Relaxed crystal structures

La2SnSe4 (I-42d), relaxed in r2SCAN+rVV10:
{"group": "I-42d", "cell": {"a": 9.063, "c": 9.072}, "sites": [["Sn", "4a", 0, 0, 0], ["La", "8d", 0.6341, 0.25, 0.125], ["Se", "16e", 0.9266, 0.1766, 0.3046]]}

La3SnSe3 (C2), relaxed in r2SCAN+rVV10:
{"group": "C2", "cell": {"a": 13.368, "b": 9.328, "c": 8.976, "beta": 135.4}, "sites": [["La", "2a", 0, 0.99, 0], ["La", "2b", 0, 0.2497, 0.5], ["La", "4c", 0.6192, 0.1263, 0.3703], ["La", "4c", 0.2658, 0.377, 0.132], ["Sn", "4c", 0.9335, 0.2966, 0.7865], ["Se", "4c", 0.1788, 0.6982, 0.1073], ["Se", "4c", 0.5786, 0.4491, 0.4076], ["Se", "4c", 0.3226, 0.0447, 0.2506]]}

Ac3SnSe3 (C2), relaxed in r2SCAN+rVV10:
{"group": "C2", "cell": {"a": 13.834, "b": 9.648, "c": 9.258, "beta": 135.4}, "sites": [["Ac", "2a", 0, 0.99, 0], ["Ac", "2b", 0, 0.2493, 0.5], ["Ac", "4c", 0.6202, 0.1238, 0.3704], ["Ac", "4c", 0.2644, 0.3754, 0.1317], ["Sn", "4c", 0.9339, 0.2953, 0.7885], ["Se", "4c", 0.1785, 0.6984, 0.1069], ["Se", "4c", 0.5773, 0.4472, 0.4069], ["Se", "4c", 0.3237, 0.0431, 0.2505]]}

ThSn2Se4 (I-42d), relaxed in r2SCAN+rVV10:
{"group": "I-42d", "cell": {"a": 9.029, "c": 8.959}, "sites": [["Th", "4a", 0, 0, 0], ["Sn", "8d", 0.6572, 0.25, 0.125], ["Se", "16e", 0.9329, 0.1829, 0.2993]]}

La3SnSe3 (P4/nmm), relaxed in r2SCAN+rVV10:
{"group": "P4/nmm", "origin": 2, "cell": {"a": 4.266, "c": 21.912}, "sites": [["Sn", "2a", 0.75, 0.25, 0], ["La", "2c", 0.25, 0.25, 0.1234], ["Se", "2c", 0.25, 0.25, 0.2882], ["La", "2c", 0.25, 0.25, 0.4331], ["Se", "2c", 0.25, 0.25, 0.5714], ["La", "2c", 0.25, 0.25, 0.7096], ["Se", "2c", 0.25, 0.25, 0.8421]]}

LaSnSe (P4/nmm), relaxed in r2SCAN+rVV10:
{"group": "P4/nmm", "origin": 2, "cell": {"a": 4.202, "c": 9.587}, "sites": [["Sn", "2a", 0.75, 0.25, 0], ["La", "2c", 0.25, 0.25, 0.3038], ["Se", "2c", 0.25, 0.25, 0.6261]]}

La3SnSe3 (R3c), relaxed in r2SCAN+rVV10:
{"group": "R3c", "cell": {"a": 13.085, "c": 7.871}, "sites": [["La", "18b", 0.0429, 0.2176, 0], ["Sn", "6a", 0, 0, 0.2613], ["Se", "18b", 0.1194, 0.3875, 0.3015]]}
